Relaxed structures: amorphous SiO2/HfO2 with an oxide layer of 75% Nb and 25% Ti

Each slab has the added oxide between SiO2 below and HfO2 above. Learned potentials melted, quenched and relaxed it. DFT then relaxed only its middle, for up to 12 steps.

A slab (Hf24Nb6O115Si24Ti2), relaxed in r2SCAN:
171
Lattice="10.5 0 0 0 10.5 0 0 0 30" pbc="T T F"
O 4.651 5.591 5.445
O 7.371 4.934 5.473
O 1.428 1.684 5.72
O 9.384 2.866 5.715
O 2.756 3.813 5.681
O 6.246 7.569 5.66
O 9.777 0.232 5.985
Si 6.162 5.963 5.962
O 4.251 1.66 6.147
Si 10.389 1.69 6.289
O 6.855 2.518 6.325
Si 8.045 3.649 6.301
Si 3.29 5.213 6.264
O 2.093 6.323 6.276
O 6.211 10.37 6.286
Si 2.782 2.344 6.369
O 8.3 8.687 6.433
O 0.492 8.458 6.623
Si 6.706 8.83 6.606
Si 5.757 1.38 6.76
Si 9.676 9.382 6.868
Si 1.117 7.121 7.315
O 6.214 5.723 7.568
O 8.59 4.231 7.741
O 3.717 4.89 7.794
O 10.267 6.33 7.801
O 10.495 1.789 7.92
O 2.528 2.356 7.988
O 6.161 8.542 8.103
O 5.701 1.542 8.373
O 9.468 9.701 8.439
O 0.676 4.146 8.605
Si 9.78 4.975 8.567
Si 5.046 5.304 8.6
O 2.06 7.514 8.586
Si 1.121 2.605 8.762
O 5.55 3.995 9.385
O 5.243 6.564 9.637
Si 6.223 7.896 9.57
Si 5.479 2.427 9.711
O 7.866 7.836 9.795
Si 9.162 8.89 9.834
O 9.393 5.194 10.12
Si 1.583 7.58 10.143
O 0.119 8.276 10.222
O 1.076 2.115 10.279
O 4.034 2.195 10.415
O 5.457 8.86 10.646
O 6.593 2.029 10.832
O 1.309 6.124 10.758
O 2.825 8.175 10.965
O 8.777 9.853 11.059
Si 10.463 5.44 11.34
Si 4.1 8.973 11.531
O 3.556 10.475 11.624
Si 0.886 2.548 11.832
Si 3.681 1.552 11.854
O 0.567 4.111 11.995
Si 6.516 1.704 12.425
O 9.703 6.315 12.438
O 10.136 1.844 12.525
O 2.34 2.183 12.494
Si 8.321 9.666 12.607
O 7.058 0.207 12.723
O 4.933 1.806 12.876
O 7.897 8.127 12.998
O 4.484 8.522 13.064
O 7.322 2.803 13.308
Si 8.711 6.835 13.6
O 9.519 10.094 13.594
O 7.719 5.576 14.037
Ti 9.622 1.336 14.216
O 2.666 9.886 14.572
O 5.393 4.356 14.662
Nb 7.231 3.96 14.868
O 9.541 7.158 14.918
Nb 4.311 9.01 14.877
O 9.348 3.322 15.025
O 0.771 1.489 15.103
O 8.128 0.982 15.205
O 5.713 10.177 15.235
O 2.315 3.848 15.36
Nb 4.08 3.35 15.736
O 4.077 7.295 15.668
O 6.03 2.289 15.814
Si 6.719 0.817 15.953
Ti 0.455 3.53 15.979
Nb 1.998 0.387 16.086
O 3.396 1.619 16.317
O 1.227 7.447 16.482
O 7.458 4.535 16.852
O 0.165 5.098 16.917
Hf 9.664 6.956 16.866
O 3.526 9.405 16.9
O 7.857 7.794 17.045
O 0.747 10.044 17.078
Nb 2.844 7.485 17.163
O 4.363 4.201 17.264
O 7.097 0.255 17.38
O 0.391 2.68 17.524
Hf 7.756 9.215 18.371
O 9.846 8.198 18.544
O 2.912 6.18 18.558
O 5.066 0.986 18.698
Nb 7.386 4.766 18.726
O 9.135 5.8 18.719
O 5.827 5.964 18.848
O 2.295 8.527 18.817
O 2.25 0.626 18.926
Hf 0.224 4.213 18.95
O 5.765 8.766 18.858
O 9.275 0.171 19.006
O 2.246 3.717 19.115
Hf 4.035 9.88 19.115
Hf 0.603 9.784 19.176
O 8.734 3.343 19.283
Hf 4.126 4.496 19.291
O 6.109 3.503 19.386
O 7.746 8.29 20.301
Hf 9.255 1.638 20.355
Hf 5.618 1.767 20.368
Hf 2.223 2.026 20.39
Hf 9.409 7.095 20.371
Hf 2.352 7.165 20.422
Hf 5.883 7.317 20.372
O 0.382 2.928 20.523
O 0.595 5.719 20.568
O 4.045 8.303 20.608
O 4.009 3.018 20.691
O 0.599 8.3 20.705
O 7.429 0.883 20.831
O 7.565 5.76 20.774
O 0.535 0.508 20.864
O 4.006 0.46 20.906
O 4.006 5.78 20.867
O 2.274 1.673 22.504
O 5.769 1.671 22.498
O 9.278 1.674 22.496
O 2.275 6.921 22.5
O 5.772 6.922 22.5
O 9.275 6.925 22.498
O 2.273 4.399 22.694
O 5.77 4.401 22.689
O 9.271 4.403 22.691
O 2.275 9.648 22.692
O 5.771 9.65 22.696
O 9.274 9.654 22.692
Hf 0.525 0.271 22.985
Hf 4.022 0.269 22.989
Hf 7.522 0.268 22.983
Hf 0.521 5.519 22.984
Hf 4.021 5.52 22.985
Hf 7.521 5.52 22.983
Hf 2.272 2.935 24.086
Hf 5.77 2.934 24.079
Hf 9.272 2.933 24.079
Hf 2.272 8.184 24.083
Hf 5.772 8.183 24.084
Hf 9.273 8.186 24.08
O 7.523 1.644 24.449
O 0.522 1.645 24.455
O 4.023 1.646 24.458
O 0.52 4.086 24.509
O 4.022 4.087 24.511
O 7.519 4.084 24.505
O 0.523 6.896 24.452
O 4.022 6.895 24.456
O 7.524 6.895 24.452
O 0.523 9.338 24.51
O 4.021 9.336 24.516
O 7.523 9.336 24.509

A slab (Hf24Nb6O115Si24Ti2), relaxed in r2SCAN:
171
Lattice="10.5 0 0 0 10.5 0 0 0 30" pbc="T T F"
O 0.847 8.879 5.269
O 0.932 1.259 5.485
O 0.265 6.257 5.596
O 2.784 7.264 5.612
Si 1.23 7.497 6.04
Si 0.783 10.255 6.12
O 1.045 3.868 6.19
O 5.348 8.243 6.222
O 8.918 4.305 6.258
O 4.71 5.647 6.349
Si 10.377 4.962 6.503
Si 4.135 7.156 6.468
Si 1.398 2.364 6.614
O 9.794 10.191 6.717
O 8.168 1.87 6.84
O 2.973 2.084 6.916
O 4.761 0.127 7.006
O 6.418 3.913 7.037
O 2.071 10.156 7.139
Si 7.937 3.423 7.213
O 7.31 9.97 7.221
Si 5.804 9.42 7.29
Si 8.584 0.428 7.464
Si 3.33 0.616 7.545
Si 5.347 4.935 7.665
O 1.03 7.616 7.669
O 0.608 2.029 7.995
O 3.703 7.353 8.027
O 10.328 5.417 8.065
O 4.253 4.157 8.574
O 5.888 6.121 8.687
O 8.192 3.64 8.787
Si 0.256 6.779 8.834
O 5.713 8.797 8.793
O 9.165 0.664 8.986
Si 4.938 7.411 9.084
O 3.46 0.611 9.153
Si 10.434 1.558 9.402
O 9.544 7.494 9.631
O 1.488 6.504 9.898
O 2.567 2.793 10.1
Si 3.877 3.731 10.079
O 1.026 0.691 10.217
Si 2.557 1.2 10.345
Si 8.715 3.78 10.311
O 9.947 2.734 10.4
O 4.101 7.411 10.472
O 9.279 5.226 10.73
O 5.1 2.967 10.801
Si 2.813 6.455 10.841
O 3.488 5.007 10.927
Si 9.108 6.791 11.049
O 7.554 3.528 11.399
O 7.607 7.16 11.535
O 3.129 0.858 11.807
Si 6.171 2.963 12.002
O 10.125 7.235 12.232
O 6.453 1.442 12.438
O 2.326 6.668 12.355
O 7.692 9.615 12.365
O 1.858 9.186 12.51
Si 7.198 8.123 12.783
Si 2.471 0.067 13.048
O 5.611 8.143 13.098
Si 7.315 0.398 13.283
O 5.654 3.798 13.304
Nb 1.075 7.633 13.381
O 1.226 0.892 13.733
O 8.743 1.043 13.802
O 8.029 7.652 14.109
O 3.632 10.294 14.165
O 0.162 9.013 14.501
Ti 4.636 8.559 14.604
O 6.471 10.385 14.553
Nb 10.22 0.305 14.73
Si 4.814 3.743 14.703
O 3.535 4.775 14.707
O 2.814 7.94 14.669
O 1.02 6.293 14.819
O 4.045 2.337 14.879
O 4.862 6.862 15.343
Nb 2.811 6.228 15.617
Si 8.341 8.029 15.653
Ti 4.101 0.787 15.85
O 8.676 9.647 15.886
O 5.79 4.135 15.967
O 4.907 9.533 16.227
O 0.117 1.212 16.278
O 9.311 6.955 16.319
O 6.934 8.056 16.474
Nb 6.821 10.295 16.631
O 5.669 1.417 16.684
O 2.764 0.474 17.043
O 8.032 1.43 17.103
O 1.662 5.193 17.093
O 9.08 3.713 17.187
Hf 10.15 5.4 17.15
Hf 5.595 6.57 17.272
O 3.466 6.833 17.331
Hf 7.003 3.293 17.405
Nb 9.765 1.55 18.031
O 7.013 5.309 18.086
O 6.716 9.949 18.388
O 1.118 1.955 18.712
O 9.73 10.35 18.675
O 4.035 2.021 18.799
O 4.636 5.228 18.867
O 5.793 7.581 18.913
Nb 2.784 0.666 18.952
Hf 2.697 5.656 18.953
O 10.336 5.934 18.983
O 6.586 2.811 19.285
O 4.153 9.872 19.647
O 9.307 2.466 19.699
O 1.597 9.815 19.983
O 2.501 4.027 20.133
Hf 6.301 5.795 20.096
O 2.634 7.144 20.177
Hf 6.441 9.098 20.178
O 7.737 7.486 20.491
Hf 0.9 2.768 20.618
Hf 4.252 2.82 20.624
O 7.949 0.146 20.687
O 7.906 4.762 20.72
Hf 9.918 9.826 20.663
O 2.626 1.579 20.843
Hf 9.408 6.126 20.791
Hf 7.547 2.239 20.893
Hf 3.126 8.831 20.971
O 5.634 1.353 21.263
O 5.322 4.434 21.294
O 0.093 4.504 21.322
O 10.388 7.96 21.264
O 5.117 8.076 21.324
O 0.093 1.014 21.373
O 3.967 2.735 22.919
O 9.214 2.733 22.915
O 3.962 6.226 22.921
O 9.211 6.226 22.922
O 3.965 9.725 22.922
O 9.213 9.723 22.921
O 1.239 2.729 23.116
O 6.491 2.728 23.111
O 1.237 6.228 23.124
O 6.488 6.227 23.118
O 1.239 9.726 23.119
O 6.489 9.726 23.116
Hf 0.127 0.978 23.402
Hf 5.377 0.978 23.404
Hf 0.124 4.477 23.408
Hf 5.373 4.477 23.404
Hf 0.124 7.977 23.411
Hf 5.374 7.975 23.405
Hf 2.711 2.728 24.503
Hf 7.961 2.728 24.499
Hf 2.71 6.226 24.508
Hf 7.959 6.226 24.506
Hf 2.71 9.726 24.506
Hf 7.959 9.726 24.503
O 1.564 0.978 24.929
O 4.005 0.979 24.874
O 6.814 0.979 24.929
O 9.253 0.98 24.869
O 1.562 4.476 24.935
O 4.002 4.477 24.877
O 6.812 4.476 24.929
O 9.253 4.476 24.879
O 1.562 7.979 24.939
O 4.002 7.976 24.876
O 6.811 7.978 24.931
O 9.252 7.977 24.881
